Relaxed point defects in Sc4O4Se3 (Amm2)

Each is one defect in a periodic cell, named by the atoms that it adds and removes. Nearby atoms may have rearranged, and its site needn't be the most stable one. Unless it was free, the lattice is the bulk crystal's, which may come from another functional.

Sc in place of one O atom (O19Sc21Se15, charge +3), loosely relaxed in r2SCAN:
55
Lattice="-8.048 -1.7899 5.8334 -8.048 -1.7899 -5.8334 0 -8.9493 5.8334" pbc="T T T"
Se -8.048 -3.733 -3.496
Sc -6.12 -1.836 -1.91
Sc -9.821 -5.451 -1.846
O -4.061 -1.787 -1.271
O -11.907 -5.435 -1.184
O -7.933 -5.432 -0.919
O -7.966 -1.805 -0.891
O -9.841 -7.281 -0.753
O -9.891 -3.616 -0.795
O -5.987 -3.602 -0.81
Sc -11.819 -3.617 -0.075
Sc -3.954 -3.532 -0.141
Sc -7.851 -7.255 0.036
Sc -7.919 -3.636 0.074
Sc -15.053 -3.568 0.211
Se -13.18 -5.314 1.824
Se -5.552 -8.939 1.863
Se -10.708 -5.335 1.89
Se -5.003 -5.304 1.87
Se -2.57 -5.303 1.932
Se -10.864 -8.897 1.968
Se -6.152 -1.779 2.001
Se -3.389 -1.748 1.951
Se -8.167 -9.097 2.244
Se -7.905 -5.457 2.268
Sc -13.895 -10.599 3.926
Sc -1.833 -7.198 3.94
Sc -14.075 -7.142 3.93
Sc -6.083 -7.068 3.911
Sc -5.847 -3.699 3.917
Sc -9.976 -3.531 3.881
Sc -9.881 -7.061 4.001
Sc -9.907 -10.712 4.144
O -11.927 -7.087 4.611
O -3.976 -7.137 4.583
O -11.955 -10.717 4.712
O -15.728 -10.934 4.931
O -6.093 -8.911 4.925
O -7.984 -7.098 4.9
O -2.107 -8.976 5.041
O -13.94 -8.863 5.03
O -7.718 -3.364 4.972
O -9.925 -8.894 5.087
O -5.947 -5.384 5.056
O -9.901 -5.199 5.057
Sc -4.207 -8.927 5.604
Sc -3.887 -5.419 5.74
Sc -11.936 -8.849 5.766
Sc -7.97 -8.903 5.905
Sc -7.912 -5.266 5.857
Sc -1.531 -9.228 6.902
Se -11.184 -10.693 7.704
Se -5.204 -7.164 7.672
Se -8.573 -10.795 7.971
Se -7.914 -7.255 8.126

Sc in place of one O atom (O19Sc21Se15, charge +5), loosely relaxed in r2SCAN:
55
Lattice="-8.048 -1.7899 5.8334 -8.048 -1.7899 -5.8334 0 -8.9493 5.8334" pbc="T T T"
Sc -8.09 -1.85 -5.718
Sc -10.318 -5.418 -1.878
Sc -8.242 -3.242 -1.943
Sc -5.634 -1.642 -1.86
O -12.141 -5.283 -1.056
O -8.322 -5.166 -1.016
O -6.416 -3.33 -1.047
O -10.15 -7.132 -0.86
O -3.895 -1.764 -0.928
O -8.116 -8.949 -0.833
O -10.052 -3.243 -0.845
O -6.203 -7.005 -0.735
O -14.203 -3.573 -0.711
Sc -8.187 -7.064 -0.097
Sc -12.245 -3.473 -0.007
Sc -3.853 -3.55 0.153
Sc -8.774 -3.923 0.709
Se -10.553 -8.635 1.762
Se -15.427 -5.832 1.774
Se -2.49 -5.326 1.884
Se -2.467 -1.735 1.925
Se -13.239 -8.878 2.026
Se -5.284 -8.858 1.958
Se -12.917 -5.267 1.966
Se -10.454 -5.293 2
Se -5.076 -5.318 2.019
Se -7.884 -1.9 1.997
Se -5.088 -1.736 2.048
Se -7.618 -5.835 2.177
Se -8.031 -9.837 2.939
Sc -10.697 -10.429 3.752
Sc -10.123 -7.176 4.032
Sc -6.011 -7.203 4.049
Sc -2.022 -7.175 4.044
Sc -14.066 -7.081 4.024
Sc -6.107 -3.541 3.998
Sc -14.293 -10.664 4.054
Sc -10.035 -3.508 4.074
O -4.028 -7.187 4.744
O -8.084 -3.572 4.74
O -12.354 -10.618 4.824
O -8.106 -7.257 4.758
O -12.143 -7.044 4.793
O -10.047 -5.37 5.044
O -6.063 -5.379 5.038
O -10.197 -8.965 5.066
O -1.979 -8.913 5.132
O -6.031 -8.972 5.198
Sc -8.075 -5.455 5.657
Sc -8.085 -8.948 5.754
Sc -4.097 -5.383 5.821
Sc -12.204 -8.825 5.944
Sc -3.971 -8.858 5.99
Se -10.859 -10.704 7.802
Se -7.689 -7.372 7.948

Sc in place of one O atom (O19Sc21Se15, charge -1, atomic moments summing to 1.6 μB), loosely relaxed in r2SCAN:
55
Lattice="-8.048 -1.7899 5.8334 -8.048 -1.7899 -5.8334 0 -8.9493 5.8334" pbc="T T T"
Sc -7.909 -1.764 -5.642
Se -8.481 -3.341 -3.453
Sc -6.417 -1.692 -1.995
Sc -10.003 -5.361 -1.867
O -5.997 -3.533 -0.958
O -10.035 -7.195 -0.872
O -8.071 -5.326 -0.903
O -8.047 -8.912 -0.792
O -14.072 -3.52 -0.832
O -10.061 -3.605 -0.702
Sc -12.08 -3.62 -0.024
Sc -8.171 -7.087 0.143
Sc -8.007 -3.549 0.058
Sc -3.977 -3.657 0.316
Se -10.443 -5.83 1.647
Se -13.694 -5.319 1.582
Se -5.477 -1.877 1.831
Se -5.281 -8.995 1.944
Se -2.605 -5.547 1.909
Se -10.767 -9.133 1.958
Se -13.176 -8.994 1.962
Se -5.066 -5.452 2.017
Se -3.02 -1.814 2.027
Se -7.694 -4.946 2.312
Se -8.014 -8.681 2.373
Sc -12.042 -5.151 3.559
Sc -9.674 -3.47 3.908
Sc -14.199 -10.702 4.008
Sc -14.218 -7.203 3.964
Sc -9.923 -7.22 3.957
Sc -6.077 -7.207 4.016
Sc -6.016 -3.591 4.007
Sc -10.086 -10.763 4.081
Sc -1.954 -7.26 4.071
O -12.071 -7.12 4.601
O -3.996 -3.601 4.648
O -12.112 -10.712 4.73
O -4.014 -7.242 4.703
O -8.055 -7.111 4.939
O -10.088 -5.301 4.928
O -8.143 -10.684 5.011
O -7.908 -3.521 5.004
O -6.1 -8.968 5.085
O -14.144 -8.909 5.122
O -10.062 -8.939 5.114
O -6.034 -5.426 5.059
O -1.95 -9.023 5.157
Sc -4.037 -9.031 5.807
Sc -12.105 -8.893 5.771
Sc -4.019 -5.381 5.793
Sc -8.008 -5.327 5.902
Sc -8.087 -8.886 5.974
Se -10.924 -10.954 7.806
Se -7.863 -6.855 8.099
Se -8.236 -10.366 8.236

Sc in place of one O atom (O19Sc21Se15, charge +2, atomic moments summing to 0.7 μB), loosely relaxed in r2SCAN:
55
Lattice="-8.048 -1.7899 5.8334 -8.048 -1.7899 -5.8334 0 -8.9493 5.8334" pbc="T T T"
Se -7.994 -3.774 -3.497
Sc -6.093 -1.82 -1.926
Sc -9.812 -5.446 -1.823
O -11.895 -5.419 -1.18
O -4.052 -1.79 -1.239
O -7.918 -5.429 -0.897
O -7.948 -1.806 -0.916
O -9.88 -3.602 -0.783
O -5.975 -3.598 -0.838
O -9.839 -7.28 -0.734
Sc -11.826 -3.588 -0.068
Sc -3.957 -3.536 -0.114
Sc -7.822 -7.277 0.033
Sc -7.894 -3.613 0.086
Sc -15.031 -3.542 0.214
Se -5.644 -8.861 1.738
Se -13.154 -5.274 1.808
Se -10.672 -5.339 1.901
Se -5.029 -5.295 1.866
Se -6.132 -1.804 1.914
Se -10.9 -8.919 1.977
Se -2.592 -5.308 1.953
Se -3.296 -1.724 1.989
Se -8.262 -9.126 2.296
Se -7.909 -5.475 2.273
Sc -13.905 -10.623 3.868
Sc -1.827 -7.2 3.943
Sc -14.071 -7.143 3.922
Sc -6.063 -7.07 3.905
Sc -5.838 -3.652 3.909
Sc -9.992 -3.529 3.893
Sc -9.886 -7.079 4.026
Sc -9.914 -10.702 4.134
O -11.928 -7.093 4.635
O -3.983 -7.127 4.595
O -11.963 -10.718 4.705
O -15.73 -10.943 4.913
O -6.071 -8.915 4.902
O -7.967 -7.111 4.917
O -2.119 -8.975 5.044
O -13.939 -8.876 4.979
O -5.948 -5.36 5.029
O -7.742 -3.346 4.993
O -9.926 -8.905 5.12
O -9.895 -5.214 5.072
Sc -4.196 -8.921 5.642
Sc -3.883 -5.411 5.74
Sc -11.958 -8.881 5.784
Sc -7.898 -5.262 5.843
Sc -7.946 -8.927 5.917
Sc -1.483 -9.271 6.888
Se -5.253 -7.14 7.615
Se -11.175 -10.699 7.756
Se -8.678 -10.809 7.944
Se -7.972 -7.29 8.172

Sc in place of one O atom (O19Sc21Se15, charge +4, atomic moments summing to 0.6 μB), loosely relaxed in r2SCAN:
55
Lattice="-8.048 -1.7899 5.8334 -8.048 -1.7899 -5.8334 0 -8.9493 5.8334" pbc="T T T"
Se -8.049 -3.733 -3.505
Sc -9.814 -5.461 -1.858
Sc -6.136 -1.827 -1.905
O -4.069 -1.779 -1.279
O -11.949 -5.412 -1.19
O -7.94 -5.423 -0.919
O -7.984 -1.804 -0.883
O -9.845 -7.284 -0.766
O -9.889 -3.619 -0.791
O -5.994 -3.586 -0.8
Sc -11.757 -3.627 -0.063
Sc -3.957 -3.525 -0.139
Sc -7.852 -7.247 0.035
Sc -7.919 -3.632 0.085
Sc -15.015 -3.555 0.261
Se -13.237 -8.91 1.821
Se -13.186 -5.297 1.808
Se -4.997 -5.328 1.849
Se -5.507 -8.928 1.863
Se -10.716 -5.346 1.879
Se -2.566 -5.304 1.925
Se -10.851 -8.896 1.973
Se -3.4 -1.763 1.962
Se -6.117 -1.777 2.059
Se -8.146 -9.134 2.225
Se -7.903 -5.467 2.273
Sc -13.918 -10.502 3.876
Sc -1.859 -7.209 3.931
Sc -14.079 -7.109 3.927
Sc -6.103 -7.101 3.908
Sc -5.876 -3.79 3.875
Sc -10.033 -3.527 3.861
Sc -9.894 -7.05 4.01
Sc -9.917 -10.705 4.142
O -3.973 -7.153 4.574
O -11.931 -7.073 4.611
O -12.001 -10.754 4.714
O -15.655 -10.941 4.944
O -6.108 -8.918 4.944
O -8.002 -7.106 4.903
O -2.096 -8.987 5.049
O -13.942 -8.829 5.024
O -5.946 -5.422 5.046
O -7.619 -3.349 4.998
O -9.947 -8.901 5.078
O -9.897 -5.175 5.054
Sc -4.216 -8.924 5.605
Sc -3.89 -5.423 5.726
Sc -11.949 -8.844 5.764
Sc -7.996 -8.905 5.917
Sc -7.911 -5.268 5.856
Sc -1.566 -9.264 6.909
Se -11.155 -10.683 7.696
Se -8.545 -10.801 8.008
Se -7.908 -7.253 8.133

O in place of one Sc atom (O21Sc19Se15, charge -1), loosely relaxed in r2SCAN:
55
Lattice="-8.048 -1.7899 5.8334 -8.048 -1.7899 -5.8334 0 -8.9493 5.8334" pbc="T T T"
Se -8.255 -3.589 -3.731
Sc -9.858 -5.327 -1.85
Sc -5.961 -1.727 -1.772
O -8.092 -8.856 -1.051
O -7.867 -5.385 -1.042
O -3.975 -1.744 -1.011
O -9.797 -3.634 -0.823
O -14.307 -3.489 -0.763
O -9.982 -7.056 -0.661
O -5.945 -3.532 -0.725
O -12.261 -5.097 -0.484
Sc -8.079 -10.672 -0.017
Sc -7.98 -7.141 0.036
Sc -7.955 -3.561 -0.012
Sc -12.026 -7.063 0.065
Sc -3.988 -3.565 0.071
Se -13.421 -8.9 1.992
Se -10.749 -8.939 2.014
Se -3.144 -5.427 1.967
Se -13.757 -5.288 2.031
Se -5.888 -5.326 1.97
Se -5.31 -1.788 2.01
Se -2.8 -1.793 1.982
Se -7.938 -8.902 2.14
Se -5.105 -8.878 2.061
Se -8.674 -5.316 2.084
Se -11.143 -5.416 2.204
Sc -1.996 -7.077 4.044
Sc -10.039 -3.586 4.046
Sc -13.978 -10.763 4.104
Sc -10.083 -10.813 4.113
Sc -13.964 -7.163 4.092
Sc -10.033 -7.145 4.052
Sc -5.961 -7.12 4.076
O -3.908 -4.035 4.06
Sc -5.962 -3.481 4.198
O -12.012 -10.594 4.608
O -7.944 -10.709 4.785
O -12.035 -7.178 4.825
O -7.987 -7.12 4.772
O -3.977 -7.111 4.814
O -8.066 -3.594 4.8
O -9.97 -8.938 5.119
O -1.999 -8.908 5.088
O -14.041 -8.979 5.154
O -5.985 -8.901 5.155
O -10.035 -5.38 5.179
O -6.028 -5.353 5.172
Sc -8.01 -8.93 5.799
Sc -8.016 -5.355 5.837
Sc -12.021 -9.041 5.855
Sc -3.965 -8.892 5.913
Se -10.635 -10.733 7.839
Se -7.903 -10.681 7.928
Se -8.51 -7.163 7.918

O in place of one Sc atom (O21Sc19Se15, charge -3), loosely relaxed in r2SCAN:
55
Lattice="-8.048 -1.7899 5.8334 -8.048 -1.7899 -5.8334 0 -8.9493 5.8334" pbc="T T T"
Se -8.013 -3.9 -3.596
Sc -9.841 -5.314 -1.93
Sc -6.091 -1.728 -1.818
O -4.031 -1.734 -1.086
O -8.142 -8.916 -0.94
O -7.959 -5.416 -0.938
O -9.869 -3.628 -0.855
O -8.023 -1.796 -0.934
O -14.363 -3.484 -0.777
O -10.011 -7.063 -0.715
O -6.048 -3.526 -0.707
O -12.37 -5.06 -0.49
Sc -8.119 -10.727 0.048
Sc -12.063 -7.027 0.009
Sc -8.053 -3.604 0.049
Sc -4.03 -3.535 0.008
Sc -8.05 -7.182 0.084
Se -5.332 -5.255 1.933
Se -2.871 -5.266 1.902
Se -2.788 -1.626 1.937
Se -13.315 -8.818 1.956
Se -10.864 -8.823 1.96
Se -5.24 -8.801 2.025
Se -5.249 -1.661 1.983
Se -13.28 -5.278 2.1
Se -10.871 -5.278 2.073
Se -8.037 -2.088 2.225
Se -8.057 -9.251 2.26
Se -8.082 -5.679 2.273
Sc -14.094 -7.099 4.033
Sc -10.018 -7.106 4.017
Sc -6.089 -7.091 4.007
Sc -1.995 -7.067 4.013
Sc -10.023 -3.537 3.998
Sc -10.125 -10.771 4.114
Sc -14.073 -10.722 4.095
O -3.916 -3.914 4.07
Sc -6.028 -3.445 4.129
O -12.082 -10.52 4.584
O -12.074 -7.121 4.737
O -4.035 -7.079 4.726
O -8.048 -7.181 4.894
O -8.108 -3.609 4.892
O -14.119 -8.929 5.129
O -10.019 -8.914 5.115
O -6.059 -8.893 5.117
O -2.038 -8.894 5.068
O -10.05 -5.343 5.128
O -6.086 -5.325 5.11
Sc -12.084 -8.953 5.832
Sc -4.033 -8.869 5.821
Sc -8.067 -8.975 5.894
Sc -8.051 -5.381 5.885
Se -10.848 -10.595 7.841
Se -8.097 -7.453 8.078

O in place of one Sc atom (O21Sc19Se15, charge -5), loosely relaxed in r2SCAN:
55
Lattice="-8.048 -1.7899 5.8334 -8.048 -1.7899 -5.8334 0 -8.9493 5.8334" pbc="T T T"
Se -8.067 -4.139 -3.477
Sc -6.094 -1.711 -1.86
Sc -10.087 -5.332 -1.827
O -4.051 -1.707 -1.183
O -14.262 -3.616 -0.981
O -8.014 -5.476 -0.861
O -9.863 -3.555 -0.9
O -6.053 -3.559 -0.886
O -7.992 -1.794 -0.9
O -8.054 -8.997 -0.791
O -9.991 -7.142 -0.762
Sc -8.039 -3.639 0.009
Sc -4.061 -3.584 0.002
Sc -15.971 -3.702 0.067
Sc -8.002 -7.21 0.155
O -12.216 -4.047 0.996
Se -13.737 -4.914 1.627
Se -5.547 -5.188 1.725
Se -10.739 -4.989 1.663
Se -2.381 -4.938 1.651
Se -10.721 -8.712 1.94
Se -5.257 -1.641 1.904
Se -2.824 -1.512 1.902
Se -13.145 -8.739 1.953
Se -5.225 -8.715 2.052
Se -8.031 -2.256 2.225
Se -7.968 -9.359 2.308
Se -8.364 -5.906 2.44
Sc -6.028 -3.619 3.948
Sc -10.001 -3.548 3.913
Sc -14.177 -7.199 4.021
Sc -6.168 -7.086 3.996
Sc -1.87 -7.113 4.041
Sc -13.989 -10.749 4.104
Sc -10.096 -10.724 4.092
Sc -10.044 -7.154 4.078
O -4.032 -3.822 4.408
O -12.036 -10.45 4.606
O -12.101 -7.144 4.655
O -3.99 -7.093 4.697
O -8.109 -3.693 4.921
O -8.073 -7.225 5.005
O -10.13 -5.301 4.976
O -14.105 -8.943 5.146
O -9.997 -8.935 5.148
O -6.06 -8.867 5.117
O -1.967 -8.937 5.06
O -6.105 -5.386 5.099
Sc -4.006 -8.893 5.747
Sc -4.016 -5.294 5.744
Sc -12.064 -8.865 5.886
Sc -8.049 -9.005 5.971
Sc -8.215 -5.443 5.954
Se -10.838 -10.45 7.846
Se -7.707 -7.776 8.262

O in place of one Sc atom (O21Sc19Se15, charge -2, atomic moments summing to 0.7 μB), loosely relaxed in r2SCAN:
55
Lattice="-8.048 -1.7899 5.8334 -8.048 -1.7899 -5.8334 0 -8.9493 5.8334" pbc="T T T"
Se -8.267 -3.487 -3.692
Sc -9.849 -5.338 -1.903
Sc -6.012 -1.736 -1.779
O -8.126 -8.862 -1.013
O -7.895 -5.371 -1.007
O -3.997 -1.759 -1.048
O -9.826 -3.646 -0.842
O -14.328 -3.483 -0.755
O -9.993 -7.05 -0.695
O -5.984 -3.534 -0.711
O -12.296 -5.089 -0.505
Sc -8.104 -10.669 0.009
Sc -12.028 -7.062 0.039
Sc -8 -3.554 0.019
Sc -8.014 -7.134 0.055
Sc -4.005 -3.572 0.059
Se -3.136 -5.45 1.945
Se -13.219 -8.917 1.991
Se -10.686 -8.95 1.995
Se -5.791 -5.346 1.99
Se -5.294 -1.805 2.002
Se -2.837 -1.803 1.963
Se -5.071 -8.89 2.059
Se -13.685 -5.374 2.062
Se -8.52 -5.294 2.133
Se -7.852 -8.857 2.172
Se -11.173 -5.446 2.171
Sc -10.037 -7.135 4.044
Sc -1.996 -7.091 4.01
Sc -10.032 -3.604 4.01
Sc -14.022 -10.765 4.086
Sc -10.091 -10.819 4.102
Sc -14.013 -7.167 4.09
Sc -6.002 -7.139 4.069
O -3.919 -4.026 4.05
Sc -5.987 -3.477 4.193
O -12.035 -10.587 4.583
O -7.979 -10.695 4.827
O -12.06 -7.177 4.807
O -8.018 -7.116 4.807
O -3.984 -7.119 4.784
O -8.076 -3.583 4.824
O -14.074 -8.985 5.139
O -9.989 -8.934 5.11
O -2.014 -8.927 5.059
O -6.012 -8.903 5.165
O -10.048 -5.374 5.172
O -6.047 -5.361 5.169
Sc -12.039 -9.039 5.843
Sc -8.043 -8.915 5.848
Sc -3.975 -8.908 5.879
Sc -8.031 -5.341 5.867
Se -10.651 -10.758 7.815
Se -7.942 -10.655 7.972
Se -8.215 -7.076 7.994

O in place of one Se atom (O21Sc20Se14, charge -2), loosely relaxed in r2SCAN:
55
Lattice="-8.048 -1.7899 5.8334 -8.048 -1.7899 -5.8334 0 -8.9493 5.8334" pbc="T T T"
Sc -8.078 -1.832 -5.785
Se -7.985 -3.946 -3.545
Sc -9.947 -5.253 -1.811
Sc -6.108 -5.275 -1.776
Sc -6.105 -1.805 -1.799
O -4.044 -1.759 -1.186
O -12.05 -5.312 -1.121
O -8.041 -9.006 -0.951
O -8.053 -1.848 -0.853
O -10.006 -7.115 -0.765
O -8.055 -5.32 -0.827
O -14.076 -3.556 -0.716
O -5.996 -3.552 -0.699
O -10.054 -3.523 -0.724
Sc -8.023 -7.166 0.035
Sc -12.044 -7.103 -0.016
Sc -12.051 -3.511 0.005
Sc -3.933 -3.477 -0.041
Sc -8.058 -3.516 0.395
Se -10.805 -8.87 1.943
Se -5.258 -8.799 1.945
Se -10.85 -5.351 1.885
Se -5.115 -5.213 1.946
Se -6.322 -1.671 1.89
Se -3.011 -1.644 1.917
Se -13.245 -8.917 1.967
Se -13.292 -5.344 1.987
Se -2.685 -5.231 1.961
O -8.86 -3.043 2.119
Se -8.008 -9.325 2.271
Se -7.919 -5.846 2.311
Sc -9.863 -3.531 3.75
Sc -14.131 -10.727 3.982
Sc -9.983 -10.741 3.978
Sc -9.946 -7.138 4.001
Sc -6.065 -7.115 4.012
Sc -1.966 -7.099 4.011
Sc -6.024 -3.498 3.977
O -12.075 -10.687 4.693
O -12.012 -7.111 4.697
O -3.994 -7.11 4.71
O -7.974 -3.562 4.791
O -6.027 -8.926 5.046
O -1.954 -8.944 4.989
O -8.005 -7.191 4.959
O -9.967 -5.325 5.01
O -14.11 -8.893 5.078
O -10.002 -8.942 5.065
O -6.027 -5.328 5.076
Sc -3.981 -8.992 5.8
Sc -12.048 -8.896 5.77
Sc -8.033 -5.343 5.847
Sc -7.961 -8.997 5.931
Se -10.862 -10.633 7.73
Se -8.005 -7.492 8.134

O in place of one Se atom (O21Sc20Se14, charge -4), loosely relaxed in r2SCAN:
55
Lattice="-8.048 -1.7899 5.8334 -8.048 -1.7899 -5.8334 0 -8.9493 5.8334" pbc="T T T"
Se -7.74 -3.92 -3.482
Sc -6.12 -1.768 -1.852
Sc -9.982 -5.244 -1.795
Sc -6.089 -5.23 -1.709
O -12.051 -5.298 -1.157
O -4.038 -1.732 -1.17
O -8.051 -8.998 -1
O -10.038 -7.105 -0.779
O -14.148 -3.556 -0.826
O -10.087 -3.506 -0.75
O -8.05 -1.847 -0.848
O -8.061 -5.24 -0.735
O -6 -3.484 -0.674
Sc -3.922 -3.459 -0.063
Sc -8.046 -7.161 -0.035
Sc -12.133 -3.526 -0.045
Sc -8.073 -10.724 0.107
Sc -8.075 -3.438 0.46
Se -5.202 -8.826 1.849
Se -10.718 -5.133 1.836
Se -6.075 -1.414 1.757
Se -10.983 -8.827 1.937
Se -13.43 -8.718 1.93
Se -5.294 -5.193 1.892
Se -2.786 -1.719 1.868
Se -13.198 -5.26 1.987
Se -2.863 -5.226 1.97
Se -8.272 -9.48 2.342
Se -8 -6.24 2.318
O -8.01 -3.433 2.595
Sc -9.699 -3.484 3.793
Sc -6.359 -3.485 3.809
Sc -14.132 -10.678 3.981
Sc -10.026 -10.724 3.982
Sc -6.078 -7.158 3.955
Sc -9.963 -7.146 3.999
Sc -2 -7.124 3.965
O -12.103 -10.68 4.67
O -12.039 -7.087 4.73
O -4.022 -7.108 4.688
O -10.056 -8.916 5.034
O -6.051 -8.924 4.991
O -1.965 -8.919 5.003
O -8.031 -7.236 5.022
O -9.951 -5.333 4.995
O -6.099 -5.311 4.994
O -14.122 -8.88 5.057
O -8.043 -3.582 5.082
Sc -4.067 -5.269 5.728
Sc -4.047 -9.002 5.815
Sc -12.025 -8.946 5.881
Sc -8.044 -9.033 6.011
Sc -8.027 -5.425 5.95
Se -9.963 -10.44 7.561
Se -8.2 -7.297 8.168

Se in place of one Sc atom (O20Sc19Se16, charge +1), loosely relaxed in r2SCAN:
55
Lattice="-8.048 -1.7899 5.8334 -8.048 -1.7899 -5.8334 0 -8.9493 5.8334" pbc="T T T"
Se -8.356 -3.861 -3.724
Se -6.074 -1.572 -2.537
Sc -10.005 -5.351 -1.845
Sc -6.086 -5.352 -1.731
O -12.058 -5.384 -1.113
O -8.071 -5.41 -1.001
O -3.832 -1.777 -1.014
O -8.011 -8.977 -0.923
O -8.179 -1.858 -0.906
O -9.999 -7.158 -0.779
O -14.073 -3.595 -0.701
O -10.065 -3.619 -0.738
O -6.043 -3.729 -0.594
Sc -12.004 -3.584 -0.054
Sc -8.052 -7.156 0.042
Sc -7.99 -3.582 0.041
Sc -4.066 -3.518 -0.047
Se -10.729 -8.803 1.882
Se -5.489 -8.689 1.922
Se -2.504 -5.334 1.948
Se -13.298 -8.83 2.01
Se -5.002 -5.404 2.015
Se -13.564 -5.325 2.024
Se -10.977 -5.282 1.974
Se -3.077 -1.779 2.022
Se -5.567 -1.741 1.996
Se -7.875 -5.521 2.176
Se -8.306 -9.361 2.298
Sc -10.008 -10.762 4.018
Sc -1.928 -7.203 4.023
Sc -10.001 -7.137 3.998
Sc -10.005 -3.582 4.016
Sc -6.026 -3.598 4.044
Sc -14.098 -10.723 4.08
Sc -6.046 -7.103 4.097
O -12.078 -10.72 4.738
O -12.028 -7.124 4.687
O -3.95 -7.149 4.713
O -8.049 -7.193 4.818
O -7.993 -3.62 4.807
O -10.035 -8.941 5.046
O -1.938 -8.955 5.117
O -9.993 -5.373 5.058
O -14.085 -8.932 5.153
O -6.015 -8.801 5.167
O -6.013 -5.353 5.164
Sc -11.974 -8.873 5.744
Sc -7.972 -9.033 5.799
Sc -4.036 -8.987 5.794
Sc -8.068 -5.409 5.832
Sc -3.926 -5.401 5.787
Sc -8.045 -1.875 5.853
Se -11.066 -10.664 7.788
Se -8.442 -10.801 8.031
Se -7.714 -7.338 7.959

Se in place of one Sc atom (O20Sc19Se16, charge -1), loosely relaxed in r2SCAN:
55
Lattice="-8.048 -1.7899 5.8334 -8.048 -1.7899 -5.8334 0 -8.9493 5.8334" pbc="T T T"
Se -8.058 -1.809 -4.753
Se -8.044 -3.819 -3.488
Sc -10.042 -5.41 -1.845
Sc -6.032 -1.807 -1.845
O -12.019 -5.412 -1.137
O -4.073 -1.836 -1.142
O -8.038 -8.899 -0.992
O -8.051 -5.364 -0.988
O -8.043 -1.795 -1.046
O -13.882 -3.581 -0.884
O -10.023 -3.57 -0.803
O -6.074 -3.592 -0.758
O -10.031 -7.171 -0.739
Sc -12.045 -3.578 -0.066
Sc -8.047 -7.172 -0.001
Sc -8.059 -3.58 0.018
Sc -4.027 -3.573 -0.009
Se -10.955 -8.923 1.949
Se -5.206 -8.922 1.934
Se -13.17 -5.391 1.945
Se -5.303 -1.764 1.906
Se -2.889 -1.817 1.936
Se -13.37 -8.966 1.964
Se -5.207 -5.354 1.952
Se -2.787 -5.378 1.958
Se -10.736 -5.319 1.974
Se -7.988 -5.428 2.211
Se -8.059 -8.715 2.341
Sc -10.062 -10.714 3.987
Sc -14.104 -7.18 4.003
Sc -1.884 -7.214 4.035
Sc -10.036 -7.143 4.01
Sc -6.054 -7.122 3.983
Sc -9.941 -3.523 4.044
Sc -6.153 -3.523 4.039
Sc -14.197 -10.789 4.052
O -12.029 -10.686 4.685
O -12.066 -7.159 4.703
O -4.07 -7.113 4.689
O -8.047 -7.169 4.841
O -8.052 -3.63 4.834
O -2.214 -8.943 4.943
O -6.069 -8.948 5.039
O -14.091 -8.932 5.1
O -10.022 -8.94 5.086
O -10.051 -5.371 5.098
O -6.058 -5.355 5.092
Sc -12.07 -8.951 5.828
Sc -8.033 -8.952 5.843
Sc -4.048 -8.939 5.767
Sc -8.047 -5.358 5.821
Sc -4.019 -5.37 5.801
Se -10.855 -10.76 7.731
Se -8.081 -10.74 8.018
Se -8.052 -7.083 8.035

Se in place of one Sc atom (O20Sc19Se16, charge -3), loosely relaxed in r2SCAN:
55
Lattice="-8.048 -1.7899 5.8334 -8.048 -1.7899 -5.8334 0 -8.9493 5.8334" pbc="T T T"
Se -8.1 -2.002 -3.904
Se -8.046 -4.396 -3.573
Sc -6.153 -1.761 -1.907
Sc -10.007 -5.406 -1.835
O -11.997 -5.409 -1.159
O -4.133 -1.784 -1.185
O -8.028 -8.905 -0.904
O -8.081 -5.4 -0.911
O -13.904 -3.599 -0.871
O -6.108 -3.605 -0.852
O -10.003 -3.54 -0.869
O -10.035 -7.184 -0.743
Sc -12.05 -3.566 -0.129
Sc -4.063 -3.539 -0.117
Sc -8.061 -3.581 0.024
Sc -8.047 -7.18 0.063
Se -13.24 -8.951 1.923
Se -10.848 -8.871 1.894
Se -5.403 -8.906 1.885
Se -12.982 -5.328 1.904
Se -4.92 -5.298 1.907
Se -5.569 -1.789 1.906
Se -3.095 -1.77 1.889
Se -2.49 -5.405 1.95
Se -10.455 -5.28 1.963
Se -7.667 -5.203 2.128
Se -8.153 -8.342 2.41
Sc -9.98 -10.685 3.927
Sc -6.128 -7.119 3.927
Sc -14.151 -7.204 3.957
Sc -10.025 -7.16 4.013
Sc -9.956 -3.468 4.04
Sc -6.173 -3.526 4.025
Sc -14.23 -10.775 4.089
Sc -1.816 -7.219 4.06
O -12.052 -10.678 4.638
O -4.093 -7.116 4.635
O -12.067 -7.161 4.659
O -8.068 -3.64 4.749
O -8.035 -10.72 4.905
O -8.092 -7.133 4.945
O -6.117 -8.902 5.018
O -2.22 -8.929 4.985
O -10.031 -8.954 5.082
O -14.09 -8.909 5.104
O -10.096 -5.327 5.061
O -6.059 -5.345 5.056
Sc -4.084 -8.913 5.726
Sc -12.074 -8.959 5.783
Sc -4.034 -5.389 5.753
Sc -8.073 -5.319 5.754
Sc -8.052 -8.939 5.9
Se -11.066 -10.769 7.695
Se -8.348 -10.773 8.012
Se -7.813 -7.468 8.144
